Relaxed structures: Pnma GeS(100) on R-3c Cr2O3(0001)

4 cells of GeS(100) on 3 of Cr2O3(0001), with [02-1] along [10-10]; the film is strained by +2.9% and −2.9% in the plane and +0.1% along its normal. The learned potential PET-MAD placed the film on the substrate, for up to three pairs of terminations. DFT then relaxed up to 6 Å on each side of the interface, with the rest of the substrate held and the rest of the film rigid, and the same atoms of each slab alone.

The interface (48 Cr, 40 Ge, 72 O and 40 S atoms), relaxed in r2SCAN+rVV10:
200
Lattice="0 8.5616 0 -7.4145 -4.2808 0 0 0 56" pbc="T T F"
Cr -2.473 -1.426 6.699
Cr -4.945 2.854 6.699
Cr -0.002 2.854 6.699
O -5.656 -1.366 6.857
O -3.406 0.067 6.858
O -5.771 1.299 6.857
O -0.827 1.299 6.857
O -3.185 2.915 6.857
O -5.878 4.348 6.858
O -0.935 4.348 6.858
O -3.299 5.579 6.857
O -0.713 7.196 6.857
Cr -4.944 -2.854 7.766
Cr -2.472 1.427 7.766
Cr -0.001 5.707 7.766
Cr -4.944 0 8.114
Cr -0.001 0 8.114
Cr -2.472 4.281 8.114
O -6.471 -2.86 9.115
O -4.184 -1.527 9.114
O -6.646 0.105 9.114
O -1.703 0.105 9.114
O -3.999 1.421 9.115
O -6.655 2.754 9.114
O -1.712 2.754 9.114
O -4.175 4.386 9.114
O -1.528 5.701 9.115
Cr -2.472 -1.427 9.966
Cr -4.944 2.854 9.966
Cr -0.001 2.854 9.966
Cr -4.943 -2.853 10.544
Cr -2.472 1.427 10.544
Cr 0 5.708 10.544
O -5.894 -1.427 11.384
O -3.232 -0.11 11.384
O -5.703 1.537 11.384
O -0.76 1.537 11.384
O -3.422 2.854 11.384
O -5.703 4.171 11.384
O -0.76 4.171 11.384
O -3.232 5.818 11.384
O -0.951 7.135 11.384
Cr -4.943 0 12.333
Cr 0 0 12.333
Cr -2.471 4.281 12.333
Cr -2.471 -1.427 12.707
Cr -4.943 2.854 12.707
Cr 0 2.854 12.707
O -6.654 -2.964 13.655
O -4.183 -1.317 13.655
O -6.463 0 13.655
O -1.52 0 13.655
O -4.183 1.317 13.655
O -6.654 2.964 13.655
O -1.711 2.964 13.655
O -3.992 4.281 13.655
O -1.711 5.598 13.655
Cr -4.943 -2.854 14.604
Cr -2.471 1.427 14.604
Cr 0 5.708 14.604
Cr -4.943 0 14.978
Cr 0 0 14.978
Cr -2.471 4.281 14.978
O -5.703 -1.537 15.926
O -3.232 0.11 15.926
O -5.894 1.427 15.926
O -0.951 1.427 15.926
O -3.232 2.744 15.926
O -5.703 4.391 15.926
O -0.76 4.391 15.926
O -3.422 5.708 15.926
O -0.76 7.024 15.926
Cr -2.471 -1.427 16.875
Cr -4.943 2.854 16.875
Cr 0 2.854 16.875
Cr -4.943 -2.854 17.249
Cr -2.471 1.427 17.249
Cr 0 5.708 17.249
O -6.654 -2.744 18.197
O -3.992 -1.427 18.197
O -6.654 -0.11 18.197
O -1.711 -0.11 18.197
O -4.183 1.537 18.197
O -6.463 2.854 18.197
O -1.52 2.854 18.197
O -4.183 4.171 18.197
O -1.711 5.818 18.197
Cr -4.953 -0.006 19.148
Cr -2.484 4.279 19.137
Cr 0 8.557 19.136
Cr -2.496 -1.43 19.518
Cr -0.008 2.831 19.516
Cr -4.947 2.851 19.515
O -5.76 1.313 20.448
O -0.96 4.275 20.433
O -0.76 7.194 20.425
O -5.727 -1.334 20.475
O -3.456 0.001 20.484
O -0.792 1.285 20.458
O -3.233 2.942 20.456
O -5.885 4.274 20.471
O -3.267 5.607 20.465
Cr -0.049 5.676 21.378
Cr -4.968 -2.853 21.523
Cr -2.494 1.422 21.514
Cr -2.497 4.268 21.73
Cr -0.022 8.52 21.721
Cr -4.991 0.003 21.758
O -6.555 -2.907 22.656
O -4.244 -1.462 22.746
O -1.684 0.024 22.653
O -4.084 1.415 22.688
O -1.716 2.795 22.667
O -4.161 4.362 22.692
O -1.596 5.739 22.734
O -6.757 0.044 22.82
O -6.695 2.632 22.769
Cr -4.896 2.872 23.423
Cr -2.583 -1.335 23.486
Cr -0.086 2.665 23.519
Ge -0.1 5.647 24.131
Ge -5.623 -1.573 25.44
Ge -3.682 3.638 25.514
Ge -1.914 0.357 25.561
S -5.032 0.701 25.594
S -7.031 4.086 25.573
S -3.399 6.008 25.588
S -1.485 2.793 25.705
S -6.093 -1.901 27.735
S -4.285 3.367 27.715
S -0.559 5.516 27.732
S -2.381 0.114 27.845
Ge -4.787 0.938 27.916
Ge -6.645 4.203 27.866
Ge -2.716 6.27 28.141
Ge -0.924 3.247 28.164
Ge -4.719 -1.168 30.656
Ge -1.011 0.973 30.656
Ge -6.572 2.043 30.656
Ge -2.865 4.183 30.656
S -7.018 -0.351 30.938
S -3.31 1.789 30.938
S -5.164 5 30.938
S -1.457 7.14 30.938
S -4.236 -0.887 33.019
S -0.529 1.253 33.019
S -6.09 2.324 33.019
S -2.383 4.464 33.019
Ge -3.793 1.505 33.302
Ge -0.086 3.645 33.302
Ge -5.647 4.715 33.302
Ge -1.94 6.856 33.302
Ge -5.677 -1.676 35.917
Ge -1.97 0.464 35.917
Ge -3.824 3.675 35.917
Ge -0.116 5.815 35.917
S -5.235 0.717 36.2
S -1.527 2.857 36.2
S -7.088 3.928 36.2
S -3.381 6.068 36.2
S -6.157 -1.961 38.279
S -2.45 0.18 38.279
S -4.304 3.39 38.279
S -0.596 5.531 38.279
Ge -4.748 0.999 38.564
Ge -1.041 3.139 38.564
Ge -6.602 4.209 38.564
Ge -2.895 6.35 38.564
Ge -4.719 -1.168 41.188
Ge -1.011 0.973 41.188
Ge -6.572 2.043 41.188
Ge -2.865 4.183 41.188
S -7.018 -0.351 41.469
S -3.31 1.789 41.469
S -5.164 5 41.469
S -1.457 7.14 41.469
S -4.236 -0.887 43.55
S -0.529 1.253 43.55
S -6.09 2.324 43.55
S -2.383 4.464 43.55
Ge -3.793 1.505 43.833
Ge -0.086 3.645 43.833
Ge -5.647 4.715 43.833
Ge -1.94 6.856 43.833
Ge -5.742 -1.754 46.575
Ge -2.035 0.386 46.575
Ge -3.888 3.597 46.575
Ge -0.181 5.737 46.575
S -5.293 0.645 46.852
S -1.585 2.785 46.852
S -7.146 3.856 46.852
S -3.439 5.996 46.852
S -6.236 -2.042 48.908
S -2.528 0.098 48.908
S -4.382 3.309 48.908
S -0.675 5.449 48.908
Ge -4.834 0.91 49.19
Ge -1.127 3.05 49.19
Ge -6.687 4.12 49.19
Ge -2.98 6.261 49.19

The strained slab of Pnma GeS(100) alone (40 Ge and 40 S atoms), relaxed in r2SCAN+rVV10:
80
Lattice="0 8.5616 0 -7.4145 -4.2808 0 0 0 38.4" pbc="T T F"
Ge -6.083 -2.005 7.298
Ge -2.376 0.135 7.296
Ge -4.23 3.346 7.296
Ge -0.523 5.486 7.296
S -5.636 0.388 7.567
S -1.929 2.529 7.568
S -3.782 5.739 7.567
S -0.075 7.879 7.568
S -6.555 -2.28 9.632
S -2.848 -0.14 9.63
S -4.701 3.072 9.631
S -0.993 5.211 9.631
Ge -5.148 0.678 9.91
Ge -1.44 2.817 9.911
Ge -7.001 3.888 9.91
Ge -3.293 6.028 9.91
Ge -5.059 -1.414 12.609
Ge -1.351 0.727 12.609
Ge -6.912 1.797 12.609
Ge -3.205 3.937 12.609
S -7.358 -0.597 12.89
S -3.65 1.544 12.89
S -5.504 4.754 12.89
S -1.797 6.894 12.89
S -4.576 -1.133 14.971
S -0.869 1.007 14.971
S -6.43 2.078 14.971
S -2.723 4.218 14.971
Ge -4.133 1.259 15.254
Ge -0.426 3.399 15.254
Ge -5.987 4.469 15.254
Ge -2.28 6.61 15.254
Ge -6.017 -1.922 17.869
Ge -2.31 0.218 17.869
Ge -4.164 3.429 17.869
Ge -0.456 5.569 17.869
S -5.575 0.471 18.152
S -1.867 2.611 18.152
S -3.721 5.822 18.152
S -0.014 7.962 18.152
S -6.497 -2.207 20.231
S -2.79 -0.066 20.231
S -4.644 3.144 20.231
S -0.936 5.285 20.231
Ge -5.088 0.753 20.516
Ge -1.381 2.893 20.516
Ge -6.942 3.963 20.516
Ge -3.235 6.104 20.516
Ge -5.059 -1.414 23.14
Ge -1.351 0.727 23.14
Ge -6.912 1.797 23.14
Ge -3.205 3.937 23.14
S -7.358 -0.597 23.422
S -3.65 1.544 23.422
S -5.504 4.754 23.422
S -1.797 6.894 23.422
S -4.576 -1.133 25.503
S -0.869 1.007 25.503
S -6.43 2.078 25.503
S -2.723 4.218 25.503
Ge -4.133 1.259 25.785
Ge -0.426 3.399 25.785
Ge -5.987 4.469 25.785
Ge -2.28 6.61 25.785
Ge -6.082 -2 28.527
Ge -2.375 0.14 28.527
Ge -4.228 3.351 28.527
Ge -0.521 5.491 28.527
S -5.632 0.399 28.804
S -1.925 2.539 28.804
S -3.779 5.75 28.804
S -0.072 7.89 28.804
S -6.575 -2.288 30.86
S -2.868 -0.148 30.86
S -4.722 3.063 30.86
S -1.015 5.203 30.86
Ge -5.174 0.664 31.142
Ge -1.466 2.804 31.142
Ge -7.027 3.875 31.142
Ge -3.32 6.015 31.142
